Computed properties of TiReSe4 (P2/m)

TiReSe4 was derived from TiMnSe4 (P2/m; itself a constructed crystal) by replacing Mn by Re.

rev-vdW-DF2: plane-wave DFT (VASP), gave the structure
MVS: meta-GGA DFT (VASP), at the rev-vdW-DF2 geometry
r2SCAN+rVV10: meta-GGA DFT (VASP), relaxed for itself

Computing times, on virtual CPUs of a shared Intel Xeon server
Method | k-points | One run
rev-vdW-DF2 (VASP) | 7×11×6 | not given
MVS (VASP) | 7×11×6 | not given
r2SCAN+rVV10 (VASP) | 7×11×6 | not given
PBEsol+DMFT (w2dynamics) | 10×6×6 | 6.6 min on 8 CPUs
One run is the wall time to compute the 6-atom cell from scratch, at fixed geometry with those k-points, plus any analysis of its bands, orbitals and charges, which differs between methods. DMFT's k-points and times are for primitive cells, which can have fewer atoms, and one run covers its bands and all the iterations of its loop.

A machine-learned potential finds that this structure, once disturbed, distorts and gains at least 74 meV per atom. MVS is the meta-GGA “made very simple”, a forerunner of SCAN. The density of states is a broadened average over interpolated bands, and can be 20% or more from the value at the Fermi level itself.

The crystal is monoclinic (P2/m). Its primitive cell in POSCAR format:
TiReSe4
1.0
5.8364 0 -0.0107
0 3.3725 0
-0.0218 0 6.2171
Ti Re Se
1 1 4
Direct
0.5 0.5 0
0 0 0
0.3336 0 0.7371
0.6664 0 0.2629
0.1669 0.5 0.2622
0.8331 0.5 0.7378

Method | Formation energy (eV/atom) | Volume per atom (Å³) | Density of states at E_F (states/eV per atom)
rev-vdW-DF2 | −0.618 | 20.40 | 0.54
MVS | n/a | n/a | 0.46
r2SCAN+rVV10 | −0.705 | 20.76 | 0.47

It has no band gap in rev-vdW-DF2, and the states at the Fermi level are mainly Re d, Se p and Ti d. Dynamical mean-field theory (PBEsol+DMFT in w2dynamics; U = 3.7 eV and J = 0.57 eV on Ti d; a static U of 3 eV on Se p) describes the paramagnet at 600 K. Such results depend on U and J, and some true Mott insulators stay metals. The paramagnet is a Fermi liquid. It has a mass enhancement of 1.0 and no large unscreened d moment.